Relaxed structures: amorphous SiO2/HfO2 with an oxide layer of 50% Ag and 50% W

Each slab has the added oxide between SiO2 below and HfO2 above. Learned potentials melted, quenched and relaxed it. DFT then relaxed only its middle, for up to 12 steps.

A slab (Ag4Hf24O110Si24W4), relaxed in r2SCAN:
166
Lattice="10.5 0 0 0 10.5 0 0 0 30" pbc="T T F"
O 1.528 5.65 5.435
O 10.086 7.745 5.534
O 2.357 2.89 5.636
O 7.409 8.107 5.622
O 4.692 8.739 5.575
O 2.846 0.21 5.683
O 0.362 1.265 5.71
O 3.949 4.829 6.06
Si 0.961 7.053 6.116
O 2.122 8.178 6.054
O 8.904 10.155 6.104
Si 1.901 1.433 6.198
Si 2.369 4.428 6.189
O 8.444 2.309 6.335
O 6.804 4.389 6.348
Si 8.849 8.543 6.255
Si 3.306 9.261 6.282
Si 5.981 8.136 6.386
Si 9.491 1.085 6.555
Si 5.364 5.053 6.829
O 5.612 6.641 6.869
Si 8.04 3.655 7.159
O 9.398 4.539 7.411
O 1.598 4.3 7.645
O 0.579 6.617 7.633
O 6.166 9.104 7.694
O 1.927 1.31 7.831
O 8.875 8.168 7.829
O 3.611 9.394 7.881
O 9.86 1.13 8.143
Si 0.256 5.11 8.149
O 5.057 4.369 8.26
O 7.438 3.297 8.636
Si 4.966 9.235 8.773
Si 0.757 1.27 8.947
O 7.416 6.013 8.852
Si 6.474 4.634 9.142
Si 8.279 7.413 9.192
O 5.201 0.046 9.645
O 4.879 7.787 9.645
O 0.594 5.111 9.691
O 1.298 0.065 9.877
O 0.271 2.47 10.003
O 9.438 6.94 10.229
O 7.459 8.447 10.172
O 5.723 5.115 10.506
Si 5.009 6.597 10.774
Si 10.388 5.838 10.926
O 2.386 8.556 11.15
Si 5.062 0.349 11.23
Si 2.061 10.128 11.23
Si 9.908 2.951 11.321
O 8.364 2.446 11.355
O 3.573 6.298 11.441
O 3.467 0.416 11.526
O 5.844 1.697 11.633
O 9.673 4.556 11.597
Si 6.966 8.467 11.746
O 0.943 6.494 11.938
O 6.056 7.093 11.956
O 5.799 9.601 11.97
Si 2.389 7.237 12.101
O 1.022 10.397 12.425
Si 7.237 2.014 12.453
O 0.275 2.417 12.581
O 8.095 8.526 12.858
O 7.816 0.681 13.126
Ag 5.726 5.345 13.52
O 6.885 3.033 13.666
O 2.624 7.511 13.657
W 0.669 1.083 13.855
Ag 4.553 8.183 14.348
O 2.254 1.211 14.443
Hf 8.221 9.81 14.455
O 10.198 10.263 14.665
Ag 0.81 6.755 14.901
O 1.793 4.111 15.045
O 4.682 4.078 14.974
O 10.318 2.317 15.135
O 6.556 8.694 15.201
Hf 6.486 2.476 15.617
Si 3.279 4.363 15.692
Si 0.376 3.711 15.809
O 10.011 5.078 15.825
O 7.743 0.824 15.864
O 4.764 1.253 15.901
O 8.935 8.404 16.011
O 3.232 5.958 16.212
O 7.57 6.033 16.395
O 8.058 3.215 16.568
W 7.39 7.756 16.623
O 2.556 8.553 16.932
O 3.134 3.42 16.984
O 5.327 7.762 17.13
O 2.266 0.908 17.273
Hf 9.138 1.555 17.376
W 3.854 1.721 17.393
O 0.086 3.224 17.378
O 5.679 2.929 17.487
W 3.681 7.255 17.468
Hf 8.974 4.696 17.705
O 0.008 0.118 18.181
O 7.754 8.048 18.394
O 4.351 0.328 18.566
O 7.912 0.337 18.593
O 10.281 5.891 18.567
O 4.186 5.762 18.664
Hf 1.978 9.836 18.694
O 7.251 5.165 18.863
O 8.738 2.71 19.097
Hf 5.474 4.083 19.113
O 3.753 2.724 19.224
O 3.286 8.071 19.174
Hf 9.256 9.379 19.314
O 0.669 8.486 19.435
Hf 7.545 1.359 20.332
Hf 0.289 6.578 20.34
Hf 4.257 1.199 20.434
O 5.99 2.638 20.374
Hf 7.439 6.607 20.388
O 5.838 7.75 20.43
O 2.476 0.134 20.517
Hf 4.131 6.757 20.515
O 9.049 7.822 20.596
Ag 10.337 2.748 20.703
O 2.188 5.841 20.834
O 9.117 0.1 20.88
O 5.903 0.159 20.893
O 5.587 5.267 20.889
O 9.248 5.316 20.951
O 0.489 1.353 22.534
O 3.99 1.351 22.536
O 7.492 1.354 22.535
O 0.492 6.601 22.533
O 3.991 6.602 22.531
O 7.49 6.604 22.533
O 0.495 4.075 22.729
O 3.993 4.075 22.73
O 7.493 4.077 22.729
O 0.497 9.326 22.731
O 3.993 9.325 22.731
O 7.493 9.327 22.73
Hf 2.244 5.19 23.017
Hf 5.743 5.19 23.017
Hf 9.244 5.19 23.016
Hf 2.245 10.44 23.021
Hf 5.743 10.441 23.02
Hf 9.245 10.44 23.018
Hf 0.493 2.603 24.118
Hf 3.993 2.605 24.12
Hf 7.494 2.605 24.118
Hf 0.494 7.853 24.117
Hf 3.993 7.852 24.118
Hf 7.492 7.854 24.117
O 2.241 1.312 24.49
O 5.743 1.312 24.49
O 9.243 1.308 24.49
O 9.243 3.749 24.541
O 2.244 3.753 24.547
O 5.744 3.752 24.544
O 2.245 6.561 24.487
O 5.741 6.561 24.488
O 9.242 6.558 24.488
O 2.244 9.002 24.549
O 5.743 9.001 24.546
O 9.244 8.998 24.541

A slab (Ag4Hf24O110Si24W4), relaxed in r2SCAN:
166
Lattice="10.5 0 0 0 10.5 0 0 0 30" pbc="T T F"
O 2.196 9.582 5.362
O 3.457 1.497 5.501
O 4.907 9.695 5.52
O 2.229 6.995 5.647
O 3.56 4.339 5.744
O 10.252 8.343 5.877
Si 3.481 10.419 5.932
Si 1.383 8.343 6.081
O 7.583 8.795 6.132
Si 3.714 2.834 6.431
Si 2.72 5.62 6.411
O 10.402 2.577 6.642
Si 6.082 9.27 6.597
O 9.355 0.16 6.717
O 1.267 4.969 6.731
Si 9.071 9.065 6.788
O 5.261 2.635 6.951
O 6.335 0.138 7.412
Si 0.986 3.529 7.405
Si 9.438 1.567 7.498
O 2.467 2.821 7.528
O 5.471 8.047 7.461
O 3.37 10.364 7.572
O 7.912 2.169 7.651
O 3.667 6.087 7.657
O 1.453 8.596 7.687
Si 6.341 1.71 7.767
O 9.073 8.654 8.376
Si 4.519 7.212 8.469
Si 2.511 9.425 8.59
O 0.241 3.894 8.779
O 10.253 1.353 8.892
O 9.43 6.233 9.117
O 3.45 8.221 9.18
O 5.905 1.87 9.331
O 5.35 6.307 9.524
Si 8.968 7.683 9.631
O 1.772 10.298 9.688
Si 10.2 4.984 9.857
Ag 4.701 4.124 9.95
Si 0.719 0.955 10.15
O 7.439 7.681 10.15
O 1.005 5.543 10.585
O 5.078 10.117 10.621
Si 5.563 1.164 10.769
O 1.643 2.11 10.827
Si 6.301 6.765 10.802
O 9.858 8.271 10.817
O 9.149 4.348 10.914
O 10.25 0.367 11.276
O 4.294 2.076 11.264
O 6.83 5.405 11.455
O 6.878 1.133 11.698
O 2.95 4.215 11.73
O 5.341 7.641 11.727
Si 2.833 2.581 11.847
Si 9.915 9.436 11.946
Si 1.688 5.295 12.049
Si 4.875 9.175 11.96
Si 8.19 4.752 12.175
O 3.291 9.214 12.237
O 2.301 6.775 12.344
O 8.482 9.649 12.66
O 0.685 8.966 12.827
Si 2.153 8.276 12.916
Si 7.222 0.15 13.005
O 7.76 3.518 13.063
O 0.735 4.636 13.1
O 8.793 5.962 13.11
O 5.838 9.767 13.114
O 2.632 2.061 13.365
O 5.08 2.377 14.198
O 7.513 1.002 14.313
O 2.508 8.237 14.473
Si 3.602 2.076 14.715
Hf 6.945 2.867 14.783
W 8.757 6.312 14.995
O 0.232 6.851 15.029
Ag 0.988 3.863 15.063
O 7.298 5.123 15.135
O 8.041 7.839 15.162
O 3.477 0.573 15.4
O 3.064 3.194 15.785
O 3.056 5.945 15.773
W 1.797 7.222 15.915
O 5.028 8.937 16.151
O 8.156 2.924 16.436
O 5.637 3.591 16.486
O 9.069 5.712 16.732
O 2.302 8.838 16.82
W 3.868 9.947 16.837
Hf 4.035 4.578 17.026
Hf 7.334 4.636 17.28
O 5.595 5.912 17.386
O 1.209 6.621 17.5
O 4.887 0.716 17.721
O 2.12 1.107 17.759
Ag 8.61 1.462 17.973
Ag 9.039 7.572 18.243
O 3.711 3.391 18.796
O 0.877 3.504 18.797
O 6.937 8.431 18.834
O 4.035 8.817 18.761
O 6.856 3.209 18.901
O 3.478 6.044 18.877
Hf 5.481 7.086 19.028
O 0.454 8.75 18.954
O 7.531 5.698 19.096
W 1.929 2.048 19.211
Hf 5.289 1.964 19.272
Hf 1.648 7.15 19.444
O 8.76 0.188 19.736
O 10.424 6.18 19.775
O 3.446 1.151 20.069
O 0.767 1.088 20.151
O 5.804 0.404 20.372
Hf 7.296 9.504 20.435
Hf 7.13 4.416 20.53
Hf 10.432 9.76 20.475
Hf 0.33 4.49 20.581
Hf 3.683 4.716 20.569
O 5.449 5.75 20.585
Hf 3.926 9.729 20.56
O 2.102 8.695 20.934
O 5.386 3.219 21.019
O 2.097 3.257 21.014
O 9.001 3.651 20.985
O 2.048 5.801 20.97
O 5.438 8.415 21.019
O 8.961 8.496 21.11
O 0.25 4.468 22.697
O 3.749 4.467 22.699
O 7.252 4.469 22.698
O 0.25 9.717 22.679
O 3.747 9.716 22.679
O 7.249 9.716 22.681
O 0.252 1.945 22.888
O 3.754 1.943 22.888
O 7.253 1.945 22.889
O 0.25 7.19 22.88
O 3.751 7.191 22.882
O 7.251 7.19 22.881
Hf 2.003 3.059 23.184
Hf 5.502 3.059 23.184
Hf 9.002 3.061 23.184
Hf 2.001 8.308 23.164
Hf 5.502 8.307 23.164
Hf 9.002 8.306 23.164
Hf 0.252 0.47 24.267
Hf 3.752 0.469 24.267
Hf 7.253 0.47 24.268
Hf 0.251 5.726 24.277
Hf 3.751 5.728 24.278
Hf 7.251 5.727 24.278
O 2.002 9.682 24.632
O 5.5 9.681 24.631
O 9.004 9.68 24.632
O 2.003 1.62 24.703
O 5.504 1.62 24.706
O 9.002 1.619 24.706
O 1.999 4.435 24.652
O 5.501 4.435 24.652
O 9 4.435 24.653
O 2 6.876 24.697
O 5.501 6.877 24.699
O 9.001 6.876 24.699

A slab (Ag4Hf24O110Si24W4), relaxed in r2SCAN:
166
Lattice="10.5 0 0 0 10.5 0 0 0 30" pbc="T T F"
O 2.8 1.732 5.333
O 3.78 4.45 5.426
O 2.109 9.531 5.566
O 5.702 6.305 5.681
O 2.849 6.98 5.758
Si 3.501 2.99 6.115
Si 4.111 5.93 6.077
O 8.087 7.658 6.152
Si 2.239 0.499 6.264
Si 1.842 8.138 6.407
O 0.204 7.961 6.464
O 4.866 2.257 6.606
O 8.111 5.045 6.554
Si 7.133 6.383 6.554
O 0.777 1.049 6.691
O 9.102 10.183 6.669
Si 9.228 8.556 6.921
O 8.94 2.442 6.979
Si 9.775 1.052 7.278
O 2.535 3.349 7.38
O 3.264 0.193 7.545
Si 8.142 3.76 7.579
O 4.159 5.885 7.701
O 6.579 3.515 7.857
O 2.259 8.384 7.976
Si 5.511 2.351 8.08
O 6.653 6.576 8.096
O 4.837 8.443 8.11
Si 3.508 9.333 8.439
Si 5.133 6.892 8.544
O 8.918 8.432 8.512
O 6.283 1.079 8.726
O 9.939 0.973 8.898
Si 2.794 3.078 8.949
O 4.367 2.756 9.149
O 8.663 4.085 9.09
O 1.897 1.736 9.428
Si 0.654 0.723 9.916
O 2.408 4.328 9.864
Si 9.796 8.438 9.924
O 0.548 9.559 9.951
O 3.483 9.78 9.966
O 4.795 6.731 10.095
O 10.337 6.894 10.215
Si 6.693 1.172 10.372
Si 7.92 4.12 10.532
O 7.215 2.682 10.748
O 6.636 5.085 10.838
O 7.886 0.259 10.875
O 5.322 0.776 11.158
O 8.809 8.635 11.151
Si 5.303 5.841 11.327
Si 4.058 10.299 11.389
O 0.458 1.23 11.463
Si 2.491 4.485 11.472
O 9.152 4.694 11.469
Si 10.258 5.95 11.539
O 4.012 4.974 11.886
O 1.276 5.45 11.861
O 2.891 0.569 12.181
O 2.275 3.092 12.233
Si 8.253 9.813 12.226
O 4.33 8.97 12.252
Si 1.706 1.603 12.44
O 5.7 6.761 12.584
O 6.842 9.15 12.706
O 9.837 6.685 12.895
Si 5.546 8.329 13.093
O 8.065 0.788 13.291
O 9.43 9.308 13.385
O 1.232 1.541 13.995
Si 9.401 7.813 13.975
Ag 7.985 4.998 14.082
O 5.5 1.043 14.321
Ag 4.998 5.238 14.412
O 7.943 7.376 14.499
O 5.215 8.233 14.656
W 7.137 1.027 14.819
O 10.382 7.543 15.261
O 7.374 2.782 15.39
W 0.879 0.913 15.705
O 7.18 10.017 15.839
O 9.671 0.838 15.903
O 1.609 9.838 15.921
O 6.3 5.799 16.023
Hf 6.731 7.903 16.053
O 9.033 5.255 16.302
Ag 3.567 8.982 16.277
O 1.314 5.7 16.746
W 10.276 6.472 16.802
O 1.6 1.967 16.991
Hf 7.111 4.17 17.009
O 5.253 8.129 17.438
O 5.607 3.049 17.65
O 8.002 7.523 17.645
O 8.484 3.129 17.97
O 10.411 7.956 17.959
Ag 2.243 7.582 18.322
O 6.772 5.428 18.82
O 9.803 5.8 18.806
O 3.589 0.708 18.939
O 0.09 0.716 18.978
O 3.811 6.105 19.03
Hf 1.804 1.855 19.058
Hf 5.51 7.127 19.112
O 7.004 1.06 19.232
Hf 5.136 2.062 19.243
Hf 8.97 1.96 19.383
W 8.912 7.512 19.362
O 8.812 9.456 19.409
O 3.217 3.218 19.495
O 0.401 3.179 19.628
O 1.937 9.023 20.047
O 7.237 7.887 20.166
O 5.073 8.865 20.155
Hf 10.394 4.84 20.533
Hf 3.635 4.86 20.539
O 10.248 7.881 20.549
Hf 0.128 9.874 20.526
Hf 7.009 9.991 20.542
O 5.44 3.489 20.611
Hf 3.522 10.01 20.599
O 8.641 3.463 20.726
Hf 7.04 4.673 20.66
O 1.781 0.875 21.029
O 1.75 5.563 21
O 8.682 6.033 21.017
O 8.799 0.644 21.138
O 5.278 0.74 21.091
O 5.35 6.029 21.095
O 0.024 4.796 22.725
O 3.525 4.795 22.721
O 7.025 4.794 22.723
O 0.024 10.046 22.721
O 3.526 10.044 22.722
O 7.024 10.045 22.723
O 0.025 2.073 22.919
O 3.525 2.071 22.918
O 7.026 2.072 22.919
O 0.026 7.324 22.915
O 3.525 7.322 22.919
O 7.027 7.321 22.919
Hf 1.774 0.96 23.204
Hf 5.275 0.959 23.206
Hf 8.774 0.96 23.206
Hf 1.774 6.21 23.207
Hf 5.275 6.21 23.207
Hf 8.776 6.209 23.206
Hf 0.025 3.545 24.307
Hf 3.525 3.545 24.305
Hf 7.025 3.547 24.307
Hf 0.026 8.794 24.305
Hf 3.526 8.795 24.306
Hf 7.027 8.794 24.306
O 1.774 2.399 24.729
O 5.275 2.399 24.731
O 8.776 2.401 24.731
O 1.778 4.84 24.679
O 5.271 4.84 24.68
O 8.772 4.841 24.681
O 1.774 7.649 24.731
O 5.276 7.649 24.731
O 8.778 7.649 24.731
O 1.773 10.09 24.677
O 5.275 10.089 24.679
O 8.774 10.09 24.679

A slab (Ag4Hf24O110Si24W4), relaxed in r2SCAN:
166
Lattice="10.5 0 0 0 10.5 0 0 0 30" pbc="T T F"
O 2.996 5.014 5.283
O 5.246 6.572 5.624
O 5.366 3.873 5.684
Si 4.455 5.193 5.986
O 0.257 4.085 6.248
O 7.318 8.254 6.219
O 7.016 1.911 6.423
Si 1.819 4.564 6.351
O 10.146 8.079 6.573
Si 5.887 7.631 6.709
O 3.101 0.407 6.804
Si 5.922 2.995 6.944
O 2.465 3.141 6.872
O 1.563 6.036 7.014
O 4.772 8.794 6.962
Si 8.675 8.676 7.056
O 8.685 10.321 7.105
O 2.119 8.527 7.39
Si 8.118 1.306 7.457
Si 0.922 7.451 7.453
Si 3.418 9.474 7.537
Si 3.167 1.871 7.552
O 9.255 2.443 7.568
O 4.248 5.209 7.644
O 4.739 2.2 7.7
Si 10.026 3.853 7.701
O 6.521 4.073 8.035
O 9.201 5.213 8.101
O 6.17 6.789 8.082
O 8.483 7.932 8.482
Si 5.619 5.339 8.554
O 7.323 1.287 8.871
O 0.644 3.569 8.855
O 0.328 7.123 8.947
O 2.486 1.594 9.008
Si 9.276 6.598 9
O 3.622 9.763 9.14
Si 1.162 2.287 9.677
O 10.36 1.366 10.001
O 5.36 5.218 10.122
Si 6.866 1.416 10.404
O 8.952 6.053 10.501
O 5.624 0.413 10.571
Si 4.2 10.133 10.628
O 6.544 2.962 10.811
O 4.03 3.059 11.028
O 1.597 2.768 11.14
Si 5.327 3.955 11.152
O 8.133 1.079 11.354
Si 9.583 1.806 11.381
O 9.394 3.459 11.39
O 3.197 0.596 11.484
O 4.459 8.763 11.493
Si 2.934 2.173 11.829
Si 9.135 5.031 11.758
O 10.414 1.24 12.63
O 5.271 4.651 12.624
O 7.736 5.07 12.584
O 10.21 5.569 12.827
O 6.066 7.105 12.876
Si 5.117 8.412 12.937
Si 6.405 5.6 13.342
O 2.837 2.52 13.366
O 5.922 9.683 13.568
Ag 3.125 5.201 13.676
Si 10.386 0.738 14.172
Ag 8.374 3.315 14.175
O 4.108 8.288 14.22
O 10.464 9.618 14.289
Si 10.464 5.99 14.394
O 1.509 6.269 14.568
O 8.916 1.193 14.717
O 4.462 3.634 14.852
O 6.547 5.293 14.917
O 9.536 7.266 14.869
O 1.073 1.361 15.025
O 3.566 0.422 15.253
Hf 2.75 2.349 15.348
W 4.932 9.813 15.258
O 9.836 4.773 15.363
Si 9.901 8.73 15.524
O 6.256 0.384 15.759
O 7.092 2.851 16.123
W 5.567 3.854 16.237
O 8.592 9.449 16.177
O 1.573 3.646 16.327
Ag 2.561 7.198 16.299
Hf 8.132 0.916 16.525
Ag 7.547 6.705 16.588
O 0.406 8.6 16.8
O 4.831 8.847 16.796
O 4.424 2.488 16.934
O 4.886 5.445 16.877
O 9.699 2.159 17.107
W 10.488 4.327 17.138
O 0.536 5.899 17.537
O 6.161 3.834 18.338
O 8.94 4.27 18.256
O 8.873 0.197 18.522
O 6.288 0.388 18.465
O 8.665 7.524 18.479
O 3.228 7.032 18.614
Hf 10.063 8.926 18.634
O 3.769 0.352 18.695
O 0.853 3.494 18.728
O 5.964 7.349 18.748
O 0.96 0.081 18.818
Hf 4.985 5.538 18.925
Hf 5.102 9.205 18.854
Hf 10.348 1.732 18.97
Hf 4.977 2.116 18.959
O 3.699 3.869 19.024
O 1.115 8.32 19.921
Hf 7.835 3.977 19.993
Hf 7.617 7.277 20.146
Hf 2.457 0.255 20.169
Hf 7.591 0.349 20.156
Hf 2.19 3.657 20.239
W 2.418 7.092 20.228
O 6.55 2.175 20.268
O 6.503 5.463 20.277
O 1.395 5.637 20.34
O 6.471 9.168 20.38
O 1.262 1.894 20.544
O 9.046 2.09 20.489
O 3.663 8.943 20.52
O 3.745 1.967 20.635
O 9.05 9.113 20.585
O 8.938 5.591 20.665
O 3.912 5.852 20.701
O 2.631 0.332 22.275
O 7.882 0.332 22.264
O 2.632 3.81 22.273
O 7.883 3.809 22.265
O 2.644 7.32 22.27
O 7.895 7.32 22.26
O 5.16 0.322 22.469
O 10.412 0.323 22.47
O 5.161 3.816 22.469
O 10.412 3.816 22.471
O 5.171 7.32 22.457
O 10.422 7.319 22.461
Hf 9.308 5.567 22.747
Hf 9.308 9.069 22.745
Hf 4.044 2.07 22.761
Hf 9.295 2.068 22.754
Hf 4.056 5.568 22.751
Hf 4.055 9.07 22.753
Hf 6.645 7.318 23.845
Hf 1.385 0.32 23.861
Hf 6.639 0.321 23.853
Hf 1.387 3.815 23.86
Hf 6.639 3.815 23.853
Hf 1.393 7.318 23.854
O 2.681 2.071 24.242
O 7.932 2.07 24.233
O 2.69 5.568 24.224
O 7.94 5.567 24.216
O 2.689 9.071 24.225
O 7.94 9.072 24.214
O 0.238 2.068 24.283
O 5.49 2.07 24.282
O 0.249 5.572 24.278
O 5.5 5.573 24.274
O 0.248 9.066 24.277
O 5.501 9.067 24.275

A slab (Ag4Hf24O110Si24W4), relaxed in r2SCAN:
166
Lattice="10.5 0 0 0 10.5 0 0 0 30" pbc="T T F"
O 10.183 8.895 5.366
O 0.717 1.18 5.589
O 9.416 6.224 5.637
O 10.373 3.712 5.715
O 7.665 4.291 5.986
O 4.187 0.811 6.084
O 5.076 3.48 6.129
Si 9.2 7.764 6.132
Si 0.645 10.102 6.061
O 7.568 8.087 6.185
O 2.205 9.547 6.217
O 2.51 2.918 6.266
Si 9.216 4.729 6.29
Si 0.905 2.618 6.391
O 4.89 8.663 6.539
Si 3.995 2.358 6.658
Si 6.223 4.49 6.734
O 5.842 6.102 6.696
Si 3.746 9.859 6.757
Si 6.169 7.696 6.994
O 10.27 10.38 7.394
O 9.73 7.758 7.667
O 9.373 4.705 7.921
O 0.59 2.769 8.011
O 4.166 2.169 8.278
O 6.368 3.982 8.262
Si 9.988 9.17 8.408
O 3.679 10.112 8.377
O 6.127 0.39 8.559
O 6.428 7.874 8.618
Si 10.389 3.931 8.933
Si 4.596 0.791 9.04
O 0.977 9.071 9.028
O 8.571 9.499 9.085
Si 7.513 0.194 9.342
O 8.323 1.589 9.315
O 1.136 4.872 9.336
Si 6.086 4.331 9.871
O 6.201 5.895 10.173
Si 6.29 7.498 10.194
O 9.822 3.373 10.32
O 1.919 6.994 10.504
Si 1.295 8.493 10.529
O 4.601 0.956 10.605
Si 8.484 2.558 10.604
O 7.215 3.528 10.712
O 4.713 3.944 10.693
Si 1.417 5.494 10.788
O 5.016 8.226 10.885
O 7.041 10.403 10.854
O 7.678 7.814 11.008
O 2.503 9.313 11.192
O 10.318 8.596 11.302
O 10.463 5.677 11.479
O 2.378 4.512 11.669
O 8.652 1.664 11.958
Si 8.849 8.328 11.983
Si 3.84 8.693 11.973
Si 3.819 3.85 12.056
Si 4.727 1.006 12.221
Si 7.58 0.473 12.254
O 3.786 2.286 12.538
O 4.302 10.066 12.769
O 6.248 1.176 12.87
O 8.376 9.667 12.866
Si 9.927 5.777 12.988
O 3.525 7.585 13.037
O 9.054 7.171 13.119
O 9.213 4.434 13.442
O 4.328 4.543 13.446
Ag 0.454 3.066 13.842
O 0.827 6.067 13.831
Ag 7.486 4.578 14.768
Ag 2.806 8.495 14.854
O 2.148 2.176 14.979
Si 4.163 5.01 14.986
O 5.552 5.973 15.136
O 9.927 1.389 15.155
Ag 9.602 8.664 15.169
O 2.884 5.888 15.36
W 0.879 6.075 15.691
O 9.627 6.123 15.777
O 7.485 7.829 15.756
O 4.254 0.67 16.082
O 4.438 3.953 16.203
O 1.442 10.299 16.327
W 2.639 1.22 16.363
W 6.054 7.185 16.444
O 4.765 8.403 16.408
O 7.964 2.897 16.517
O 0.993 4.443 16.495
O 8.002 10.441 16.487
W 9.019 1.404 16.607
O 1.127 7.693 16.556
O 2.575 2.536 17.833
O 6.133 5.723 17.817
O 9.895 2.672 18.04
O 9.808 0.256 18.092
Hf 1.176 9.052 18.117
Hf 4.469 4.028 18.22
O 6.423 8.137 18.215
O 9.722 8.223 18.227
O 2.881 0.038 18.279
O 2.962 8.068 18.279
O 6.277 0.164 18.441
O 2.783 5.208 18.363
O 9.784 5.243 18.412
O 6.282 3.162 18.458
Hf 8.164 3.908 18.468
Hf 1.036 4.091 18.511
Hf 4.599 9.311 18.58
Hf 8.082 9.377 18.571
O 4.338 2.564 19.741
Hf 2.728 1.342 19.789
Hf 9.926 1.371 19.813
Hf 6.192 1.581 19.791
Hf 6.326 6.648 19.783
Hf 2.857 6.666 19.769
Hf 9.808 6.757 19.755
O 1.081 7.759 19.819
O 8.162 2.494 19.898
O 1.084 2.589 19.97
O 8.042 7.811 20.037
O 4.657 7.858 20.025
O 7.886 5.216 20.119
O 4.677 5.27 20.101
O 1.017 10.473 20.12
O 4.508 0.052 20.249
O 1.068 5.288 20.233
O 8.217 10.495 20.222
O 2.81 1.154 21.87
O 6.309 1.151 21.871
O 9.816 1.156 21.872
O 2.808 6.403 21.869
O 6.313 6.4 21.866
O 9.82 6.405 21.869
O 2.806 3.876 22.067
O 6.309 3.873 22.063
O 9.81 3.876 22.063
O 2.811 9.126 22.07
O 6.31 9.123 22.064
O 9.812 9.126 22.069
Hf 4.557 4.988 22.349
Hf 1.059 4.993 22.353
Hf 8.058 4.988 22.351
Hf 1.061 10.241 22.356
Hf 4.559 10.239 22.355
Hf 8.059 10.238 22.356
Hf 2.806 2.403 23.456
Hf 6.306 2.402 23.455
Hf 9.809 2.405 23.456
Hf 6.31 7.65 23.453
Hf 2.81 7.652 23.455
Hf 9.813 7.654 23.457
O 1.06 1.111 23.828
O 4.558 1.106 23.828
O 8.055 1.107 23.827
O 1.06 6.359 23.829
O 4.561 6.355 23.822
O 8.06 6.357 23.822
O 4.558 3.548 23.877
O 8.058 3.549 23.878
O 1.056 3.553 23.882
O 1.062 8.802 23.886
O 4.562 8.796 23.88
O 8.058 8.798 23.881
